Relaxed structures from a DFT study of an ordered monolayer of the thiol C12H26S (R-SH → RS* + ½ H2, R = dodecyl) on bare Pt(111)

They can include metastable forms, forms that only their symmetry keeps from distorting, and reference structures, such as a clean host or a free molecule. Many lattices were held, and may come from another functional. Learned potentials proposed many of the starting structures, and made any amorphous part.

A slab (12 C, 25 H, 12 Pt and 1 S atoms), relaxed in rev-vdW-DF2 with the first 6 atoms held:
50
Lattice="-4.1634 2.4037 0 0 -4.8075 0 0 0 42" pbc="T T F"
Pt 0 -3.205 1
Pt -1.388 -0.801 1
Pt -2.776 1.603 1
Pt -2.776 -1.603 3.266
Pt 0 -1.603 3.266
Pt -1.388 0.801 3.266
Pt -1.385 -2.386 5.537
Pt -4.119 -2.368 5.571
Pt -2.815 0.038 5.576
Pt -1.379 -0.628 7.739
Pt -2.805 -2.985 7.984
Pt -4.122 -0.593 7.978
S -1.387 -3.241 9.799
H -0.664 -0.982 10.296
C -1.273 -1.719 10.84
H -2.294 -1.314 10.94
H -3.859 -0.201 12.021
C -0.647 -2.064 12.186
H -3.846 -2.555 12.42
H -1.305 -2.748 12.754
C -0.365 -0.801 13.001
H -1.303 -0.225 13.117
H -3.001 0.732 14.268
C -3.925 1.332 14.378
H -2.914 -1.572 14.542
H -0.455 -1.694 14.975
C -3.609 -2.192 15.142
H -0.373 -3.998 15.239
H -2.087 -3.026 16.44
C -3.013 -2.425 16.53
H -2.004 -0.519 16.672
H -3.71 1.769 17.133
C -2.703 -1.13 17.276
H -3.63 -0.53 17.359
H -1.189 -1.95 18.59
C -2.115 -1.348 18.67
H -1.101 0.556 18.798
H -2.816 -1.953 19.274
C -1.807 -0.045 19.403
H -2.733 0.559 19.469
H -0.304 -0.837 20.751
C -1.236 -0.241 20.808
H -0.238 -3.137 20.932
H -1.942 -0.841 21.413
C -0.952 -3.734 21.529
H -1.884 -3.14 21.565
C -0.414 -3.922 22.946
H -3.632 -2.088 22.942
H -0.22 -2.955 23.437
H -1.132 0.328 23.571

A slab (12 C, 25 H, 12 Pt and 1 S atoms), relaxed in rev-vdW-DF2 with the first 6 atoms held:
50
Lattice="-4.1634 2.4037 0 0 -4.8075 0 0 0 42" pbc="T T F"
Pt 0 -3.205 1
Pt -1.388 -0.801 1
Pt -2.776 1.603 1
Pt -2.776 -1.603 3.266
Pt 0 -1.603 3.266
Pt -1.388 0.801 3.266
Pt -2.781 -0.005 5.533
Pt -1.433 -2.385 5.574
Pt -0.004 -0.052 5.572
Pt -0.155 -3.299 7.738
Pt -1.536 -0.936 7.985
Pt -2.97 1.534 7.983
S -2.419 0.201 9.786
H -0.429 -3.328 10.447
C -1.247 -3.834 10.978
H -2.324 -1.995 11.261
H -0.829 0.128 11.554
C -2.055 -2.886 11.858
H -3.014 1.437 12.125
H -0.38 -1.99 12.911
C -1.348 -2.467 13.148
H -2.432 -0.609 13.36
H -1.107 -3.362 13.752
C -2.212 -1.508 13.967
H -3.194 -1.985 14.151
H -0.634 -0.592 15.142
C -1.612 -1.084 15.307
H -2.723 0.762 15.481
H -1.397 -1.98 15.919
C -2.531 -0.145 16.086
H -3.517 -0.632 16.213
H -1.012 -4.048 17.34
C -1.995 0.263 17.457
H -3.127 -2.71 17.626
H -1.8 -0.644 18.062
C -2.938 1.186 18.225
H -3.922 0.69 18.335
H -1.43 -2.725 19.493
C -2.41 -3.229 19.605
H -3.558 -1.405 19.813
H -2.209 0.663 20.193
C -3.352 -2.324 20.394
H -0.167 -0.426 20.508
H -1.849 -1.417 21.653
C -2.813 -1.946 21.775
H -4.009 -0.144 22.049
H -2.581 -2.867 22.339
C -3.774 -1.079 22.583
H -0.563 -4.008 22.761
H -3.354 -0.809 23.565

A slab (12 C, 25 H, 12 Pt and 1 S atoms), relaxed in rev-vdW-DF2 with the first 6 atoms held:
50
Lattice="-4.1634 2.4037 0 0 -4.8075 0 0 0 42" pbc="T T F"
Pt 0 -3.205 1
Pt -1.388 -0.801 1
Pt -2.776 1.603 1
Pt -2.776 -1.603 3.266
Pt 0 -1.603 3.266
Pt -1.388 0.801 3.266
Pt -2.812 -0.017 5.54
Pt -1.459 -2.394 5.577
Pt -0.029 -0.061 5.572
Pt -0.212 -3.324 7.755
Pt -1.608 -0.966 7.973
Pt -3.055 1.492 7.987
S -2.056 0.421 9.783
H -3.522 -1.427 10.428
C -3.116 -0.544 10.947
H -0.925 -2.124 11.003
C -0.047 -2.175 11.665
H -2.363 -0.882 11.675
H -3.893 1.269 11.869
H -0.512 -3.973 12.772
C -0.368 -2.895 12.984
H -2.499 -2.577 13.165
H -3.643 -0.429 13.639
C -1.583 -2.389 13.753
H -1.516 -1.29 13.88
H -1.716 0.659 15.007
C -1.722 -3.047 15.127
H -3.872 1.92 15.27
H -0.832 -2.806 15.739
C -2.983 -2.633 15.879
H -2.996 -1.53 15.984
H -3.072 0.431 17.159
C -3.107 1.534 17.26
H -1.1 -0.768 17.405
H -2.227 -3.001 17.873
C -0.216 -0.481 18.008
H -0.261 -4.185 18.102
H -0.274 -2.216 19.3
C -0.315 -1.113 19.396
H -2.47 -1.005 19.571
H -3.59 1.573 19.991
C -1.577 -0.723 20.161
H -1.616 0.38 20.257
H -1.641 -2.455 21.452
C -1.663 -1.354 21.551
H -3.826 -1.205 21.778
H -0.762 -1.085 22.13
C -2.909 -0.935 22.326
H -2.926 0.156 22.482
H -2.955 -1.415 23.317

A slab (24 C, 50 H, 28 Pt and 2 S atoms), relaxed in rev-vdW-DF2 with the first 14 atoms held:
104
Lattice="-9.7146 -2.4037 0 0 -4.8075 0 0 0 42" pbc="T T F"
Pt -6.939 -5.609 1
Pt -4.163 -5.609 1
Pt -8.327 -3.205 1
Pt -5.551 -3.205 1
Pt -2.776 -3.205 1
Pt 0 -3.205 1
Pt -1.388 -0.801 1
Pt -8.327 -6.41 3.266
Pt -6.939 -4.006 3.266
Pt -4.163 -4.006 3.266
Pt -1.388 -4.006 3.266
Pt -5.551 -1.603 3.266
Pt -2.776 -1.603 3.266
Pt 0 -1.603 3.266
Pt -5.534 -4.818 5.546
Pt -2.722 -4.824 5.511
Pt -4.152 -2.462 5.549
Pt -9.681 -2.401 5.549
Pt -8.313 -4.856 5.585
Pt -6.887 -2.386 5.585
Pt -1.333 -2.367 5.594
Pt -3.978 -5.699 7.757
Pt -8.181 -3.279 7.761
Pt -2.64 -3.271 7.804
Pt -9.523 -5.668 7.997
Pt -6.772 -5.743 7.978
Pt -5.335 -3.291 7.973
Pt -1.242 -0.916 7.977
S -6.211 -4.428 9.795
S -0.846 -4.313 9.787
H -4.233 -5.848 10.05
H -8.54 -3.175 10.308
C -4.922 -5.333 10.751
C -9.309 -2.674 10.917
H -3.587 -3.678 11.101
H -8.158 -5.69 11.25
H -5.484 -6.115 11.294
H -0.157 -1.045 11.47
C -4.159 -4.419 11.692
C -8.699 -6.443 11.852
H -2.5 -0.978 11.916
H -4.861 -3.853 12.334
H -6.968 -2.848 12.287
H -9.496 -5.901 12.397
C -3.213 -5.243 12.568
C -7.744 -2.296 12.853
H -1.856 -3.631 13.063
H -3.792 -1.216 13.1
H -6.505 -5.365 13.257
H -8.292 -3.064 13.432
C -2.45 -4.403 13.588
C -7.068 -6.132 13.824
H -0.821 -0.997 13.856
H -3.173 -3.849 14.22
H -5.378 -2.614 14.206
H -7.837 -5.577 14.397
C -1.544 -0.439 14.483
C -6.13 -2.048 14.791
H -0.17 -3.663 15.024
H -2.154 -1.211 14.993
H -4.8 -5.199 15.237
H -6.705 -2.811 15.351
C -0.788 -4.431 15.529
C -5.401 -5.95 15.785
H -8.909 -3.466 15.82
H -1.514 -3.868 16.149
H -3.768 -2.517 16.132
H -6.139 -5.372 16.377
C -9.622 -2.883 16.437
C -4.499 -1.937 16.731
H -8.221 -6.125 16.965
H -0.537 -1.23 16.953
H -3.118 -5.147 17.223
H -5.108 -2.691 17.266
C -8.852 -6.878 17.477
H -7.263 -3.507 17.779
C -3.745 -1.084 17.751
H -9.57 -6.298 18.091
H -2.147 -2.503 18.087
H -4.47 -5.304 18.349
C -7.983 -2.93 18.393
C -2.873 -1.919 18.688
H -6.59 -6.172 18.943
H -8.618 -3.685 18.897
H -1.468 -5.165 19.221
H -3.505 -2.668 19.203
C -7.221 -2.125 19.444
H -5.617 -3.541 19.731
C -2.116 -1.097 19.73
H -7.942 -6.361 20.063
H -0.549 -2.544 20.073
H -2.838 -5.311 20.326
C -6.348 -2.99 20.353
C -1.269 -1.954 20.672
H -6.976 -3.762 20.835
H -4.985 -1.398 20.966
H -9.569 -2.796 21.242
H -1.92 -2.694 21.173
C -5.613 -2.182 21.422
C -0.517 -1.133 21.719
H -4.959 -2.82 22.038
H -6.326 -1.682 22.098
H -9.612 -4.176 22.368
H -1.219 -0.58 22.366

A slab (24 C, 50 H, 28 Pt and 2 S atoms), relaxed in rev-vdW-DF2 with the first 14 atoms held:
104
Lattice="-9.7146 -2.4037 0 0 -4.8075 0 0 0 42" pbc="T T F"
Pt -6.939 -5.609 1
Pt -4.163 -5.609 1
Pt -8.327 -3.205 1
Pt -5.551 -3.205 1
Pt -2.776 -3.205 1
Pt 0 -3.205 1
Pt -1.388 -0.801 1
Pt -8.327 -6.41 3.266
Pt -6.939 -4.006 3.266
Pt -4.163 -4.006 3.266
Pt -1.388 -4.006 3.266
Pt -5.551 -1.603 3.266
Pt -2.776 -1.603 3.266
Pt 0 -1.603 3.266
Pt -2.772 -4.819 5.521
Pt -4.17 -2.405 5.507
Pt -1.357 -2.385 5.501
Pt -0.004 -4.806 5.597
Pt -8.284 -4.75 5.599
Pt -6.953 -2.38 5.554
Pt -5.545 -4.853 5.656
Pt -2.732 -3.182 7.714
Pt -9.693 -5.536 7.798
Pt -5.483 -3.171 7.806
Pt -1.301 -0.725 7.93
Pt -6.855 -5.573 8.033
Pt -4.144 -5.56 7.954
Pt -8.261 -3.215 7.99
S -2.708 -1.105 9.734
S -7.844 -6.661 9.808
H -5.732 -2.986 10.328
H -3.314 -3.652 10.428
H -0.868 -3.532 10.509
C -2.758 -4.478 10.896
C -6.561 -2.57 10.93
H -5.548 -5.527 11.349
C -1.371 -4.048 11.348
H -7.076 -3.403 11.444
H -0.751 -4.936 11.581
H -3.348 -4.87 11.744
C -6.102 -6.303 11.909
H -9.292 -4.496 12.243
H -6.987 -5.802 12.347
H -2.085 -2.259 12.328
C -1.448 -3.133 12.569
H -4.339 -2.542 12.61
C -5.238 -2.062 13.04
C -0.091 -2.635 13.062
H -9.161 -5.905 13.307
H -1.96 -3.664 13.396
H -4.214 -5.028 13.56
H -5.794 -2.866 13.559
H -0.88 -0.873 14.034
C -4.815 -5.811 14.06
H -8.083 -3.046 14.093
C -0.231 -1.735 14.288
H -5.715 -5.289 14.444
H -3.186 -2.188 14.849
C -8.63 -3.624 14.865
H -7.977 -4.481 15.124
H -0.773 -2.291 15.079
C -4.021 -1.574 15.234
H -2.749 -4.67 15.615
H -9.491 -6.703 15.838
H -4.664 -2.267 15.809
H -6.989 -6.452 16.01
C -8.845 -2.756 16.104
C -3.467 -5.308 16.17
H -4.287 -4.633 16.483
C -7.559 -2.242 16.748
H -9.416 -3.337 16.854
H -6.911 -3.102 17.011
H -1.963 -1.75 17.101
C -2.786 -1.075 17.41
H -8.469 -5.353 17.736
H -1.542 -4.155 17.821
H -5.981 -5.06 17.95
C -7.816 -6.209 17.999
H -3.507 -1.715 17.956
C -2.244 -4.819 18.363
H -8.389 -6.814 18.728
C -6.542 -5.693 18.665
H -3.078 -4.172 18.695
H -5.879 -1.741 18.899
H -0.659 -1.184 19.255
C -1.544 -0.603 19.586
H -7.477 -4.048 19.712
C -6.807 -4.899 19.945
H -4.981 -3.7 19.939
H -0.485 -3.597 20.122
H -2.215 -1.338 20.073
C -5.531 -4.383 20.61
C -1.109 -4.367 20.615
H -7.364 -5.538 20.656
H -4.85 -5.214 20.863
H -2.004 -3.832 20.993
H -9.156 -3.082 21.408
H -5.751 -3.832 21.539
C -0.342 -0.161 21.793
H -0.96 -0.948 22.263
H -9.009 -5.557 22.406
C -9.648 -6.341 22.844
H -0.818 -3.438 23.273
H -9.092 -6.806 23.673

A slab (24 C, 50 H, 28 Pt and 2 S atoms), relaxed in rev-vdW-DF2 with the first 14 atoms held:
104
Lattice="-9.7146 -2.4037 0 0 -4.8075 0 0 0 42" pbc="T T F"
Pt -6.939 -5.609 1
Pt -4.163 -5.609 1
Pt -8.327 -3.205 1
Pt -5.551 -3.205 1
Pt -2.776 -3.205 1
Pt 0 -3.205 1
Pt -1.388 -0.801 1
Pt -8.327 -6.41 3.266
Pt -6.939 -4.006 3.266
Pt -4.163 -4.006 3.266
Pt -1.388 -4.006 3.266
Pt -5.551 -1.603 3.266
Pt -2.776 -1.603 3.266
Pt 0 -1.603 3.266
Pt -5.577 -4.833 5.538
Pt -6.956 -2.39 5.546
Pt -4.145 -2.413 5.513
Pt -1.385 -2.382 5.536
Pt -8.307 -4.774 5.592
Pt -2.743 -4.761 5.58
Pt -0.007 -0.029 5.598
Pt -4.131 -5.616 7.747
Pt -9.654 -5.626 7.76
Pt -5.461 -3.238 7.781
Pt -6.844 -5.627 7.981
Pt -8.247 -3.271 8.004
Pt -2.728 -3.253 7.955
Pt -1.299 -0.799 7.996
S -7.315 -2.175 9.813
S -2.008 -2.054 9.807
H -4.109 -5.61 10.007
H -9.364 -5.743 10.254
C -3.422 -1.306 10.722
C -8.659 -6.312 10.884
H -3.971 -2.16 11.155
H -2.376 -4.318 11.299
H -9.189 -2.396 11.268
H -7.578 -4.577 11.582
C -2.94 -5.138 11.783
H -4.813 -4.052 11.883
C -8.093 -5.458 12.012
H -0.266 -2.067 12.359
H -2.237 -0.833 12.474
H -7.329 -6.027 12.577
C -4.123 -4.574 12.576
H -4.708 -5.41 13.004
C -9.218 -5.012 12.952
H -3.117 -2.786 13.284
H -0.018 -3.503 13.355
C -3.695 -3.633 13.701
H -8.241 -3.234 13.72
H -5.578 -2.572 13.843
C -8.758 -4.131 14.114
H -2.997 -4.166 14.376
H -0.958 -0.763 14.392
C -4.875 -3.105 14.515
H -8.005 -4.674 14.718
H -5.446 -3.961 14.924
C -0.208 -1.299 15.008
H -3.906 -1.313 15.258
H -0.726 -2.201 15.392
C -4.46 -2.183 15.66
H -8.993 -6.722 15.806
H -6.361 -5.972 15.843
C -9.521 -2.812 16.184
H -3.744 -2.717 16.316
H -1.729 -4.249 16.391
C -5.642 -1.698 16.497
H -8.789 -3.347 16.82
H -6.193 -2.574 16.893
C -1.002 -4.785 17.034
H -4.698 -4.712 17.267
H -1.534 -0.878 17.401
C -5.239 -5.597 17.657
H -7.148 -4.601 17.856
H -0.091 -3 17.858
C -0.633 -3.896 18.22
H -4.514 -1.324 18.303
H -2.551 -2.91 18.389
C -6.427 -5.14 18.502
H -9.634 -6.838 18.875
H -6.971 -6.028 18.88
C -1.846 -3.461 19.043
H -5.485 -3.361 19.306
H -2.396 -4.357 19.389
C -6.037 -4.247 19.679
H -7.934 -3.23 19.857
H -0.935 -1.693 19.902
C -1.491 -2.587 20.246
H -5.325 -4.789 20.332
H -3.399 -1.585 20.39
C -7.235 -3.786 20.511
H -7.794 -4.672 20.866
H -0.793 -3.138 20.907
C -2.712 -2.146 21.053
H -3.275 -3.039 21.382
H -6.287 -2.017 21.37
C -6.837 -2.914 21.701
H -1.808 -5.185 21.959
H -7.716 -2.578 22.273
C -2.352 -1.288 22.265
H -6.179 -3.467 22.393
H -3.248 -0.973 22.822
H -1.702 -1.842 22.962

A slab (12 C, 25 H, 16 Pt and 1 S atoms), relaxed in rev-vdW-DF2 with the first 8 atoms held:
54
Lattice="2.7756 4.8075 0 -2.7756 4.8075 0 0 0 42" pbc="T T F"
Pt 0 1.603 1
Pt -1.388 4.006 1
Pt 1.388 4.006 1
Pt 0 6.41 1
Pt 0 3.205 3.266
Pt -1.388 5.609 3.266
Pt 1.388 5.609 3.266
Pt 0 8.012 3.266
Pt 1.353 2.371 5.522
Pt -0.044 4.789 5.522
Pt 2.742 4.785 5.561
Pt 1.387 7.21 5.655
Pt 1.232 3.908 7.782
Pt -0.134 6.324 7.818
Pt -0.178 1.53 7.988
Pt -1.533 3.877 8.001
S -1.98 5.274 9.797
H 1.632 3.846 10.243
H 0.828 6.15 10.689
C 2.242 4.54 10.853
C 1.389 5.63 11.489
H 0.017 8.759 11.611
H -0.737 1.581 11.967
H -0.201 4.273 12.04
H -1.082 6.593 12.355
C 0.422 5.051 12.525
C -0.485 6.11 13.153
H 0.994 4.536 13.321
H 0.139 6.911 13.598
H -2.039 4.741 13.786
H -0.17 2.267 14.076
C -1.417 5.546 14.226
C 0.447 1.789 14.862
H -0.813 5.059 15.017
H 1.068 2.599 15.293
H 1.7 5.207 15.523
H 0.75 7.521 15.789
C -0.466 1.221 15.95
C 1.384 7.07 16.577
H 0.154 0.755 16.741
H -0.783 3.093 16.986
H -0.104 5.663 17.281
H 1.692 3.169 17.507
C 0.494 6.505 17.685
C -0.448 7.54 18.301
H 1.131 6.07 18.479
H 0.146 8.381 18.71
H -1.928 6.128 19
H -0.162 3.64 19.236
C -1.339 6.971 19.407
C 0.495 3.207 20.008
H -0.702 6.541 20.202
H 1.063 4.037 20.461
H -0.147 2.775 20.791

A slab (12 C, 25 H, 16 Pt and 1 S atoms), relaxed in rev-vdW-DF2 with the first 8 atoms held:
54
Lattice="-5.5512 0 0 0 -4.8075 0 0 0 42" pbc="T T F"
Pt -2.776 -3.205 1
Pt 0 -3.205 1
Pt -4.163 -0.801 1
Pt -1.388 -0.801 1
Pt -4.163 -4.006 3.266
Pt -1.388 -4.006 3.266
Pt -2.776 -1.603 3.266
Pt 0 -1.603 3.266
Pt -1.418 -2.437 5.529
Pt -2.806 -4.791 5.595
Pt -4.175 -2.417 5.555
Pt -5.538 -0.052 5.561
Pt -0.119 -3.285 7.81
Pt -1.454 -0.858 7.792
Pt -2.857 -3.307 7.977
Pt -4.287 -0.861 7.991
S -3.695 -2.17 9.809
H -1.73 -0.762 10.227
H -0.983 -3.092 10.659
C -2.348 -1.444 10.842
C -1.517 -2.555 11.468
H -2.882 -0.845 11.604
H -2.184 -3.294 11.954
H -5.41 -1.275 12.002
H -4.675 -3.663 12.275
C -0.511 -2.025 12.491
C -5.209 -3.141 13.094
H -1.047 -1.488 13.3
H -0.321 -3.897 13.557
H -3.533 -1.897 13.672
H -2.821 -4.304 13.953
C -4.204 -2.647 14.133
C -3.367 -3.765 14.754
H -4.745 -2.109 14.938
H -4.039 -4.514 15.214
H -1.702 -2.512 15.339
H -0.951 -0.087 15.63
C -2.369 -3.267 15.798
C -1.521 -4.374 16.426
H -2.92 -2.732 16.598
H -2.184 -0.332 16.871
H -5.46 -3.071 17.039
H -4.646 -0.64 17.317
C -0.551 -3.853 17.487
C -5.219 -0.124 18.114
H -1.127 -3.347 18.288
H -0.303 -0.9 18.582
H -3.62 -3.595 18.68
H -2.761 -1.158 19.015
C -4.246 -4.374 19.154
C -3.351 -0.632 19.784
H -4.823 -3.858 19.945
H -3.95 -1.39 20.316
H -2.644 -0.193 20.506

A slab (12 C, 25 H, 16 Pt and 1 S atoms), relaxed in rev-vdW-DF2 with the first 8 atoms held:
54
Lattice="2.7756 4.8075 0 -2.7756 4.8075 0 0 0 42" pbc="T T F"
Pt 0 1.603 1
Pt -1.388 4.006 1
Pt 1.388 4.006 1
Pt 0 6.41 1
Pt 0 3.205 3.266
Pt -1.388 5.609 3.266
Pt 1.388 5.609 3.266
Pt 0 8.012 3.266
Pt -2.748 4.795 5.528
Pt -1.366 7.19 5.527
Pt 0.019 4.794 5.554
Pt 1.368 7.22 5.639
Pt 0.085 1.55 7.791
Pt 1.501 3.94 7.798
Pt -1.293 3.916 7.993
Pt 0.114 6.374 7.989
S -0.462 5.078 9.816
H 0.078 1.2 10.179
H 1.653 3.047 10.741
C -1.817 5.822 10.825
H -2.08 5.029 11.55
C -1.351 7.096 11.515
H -0.571 3.019 11.916
H -0.41 6.908 12.067
C 0.363 2.825 12.48
H 1.033 4.882 12.453
H 0.113 2.047 13.228
C 0.812 4.096 13.202
H 1.766 3.895 13.729
H -1.173 4.82 13.68
C -0.219 4.614 14.206
H 0.452 6.676 14.228
H -0.448 3.816 14.939
C 0.223 5.873 14.955
H 0.998 1.753 15.418
H 1.171 5.668 15.49
C -0.824 6.373 15.952
H -0.206 8.448 15.969
H -1.043 5.571 16.684
C -0.41 7.641 16.7
H 0.354 3.475 17.172
H 0.548 7.462 17.227
C 1.312 3.305 17.704
H 1.909 5.388 17.735
H 1.116 2.494 18.431
C 1.703 4.576 18.459
H -0.308 5.227 18.906
H -0.121 9.209 18.999
C 0.638 5.046 19.451
H 1.262 7.136 19.506
H 0.423 4.233 20.17
C 1.046 6.312 20.206
H 1.956 6.14 20.804
H 0.254 6.653 20.892
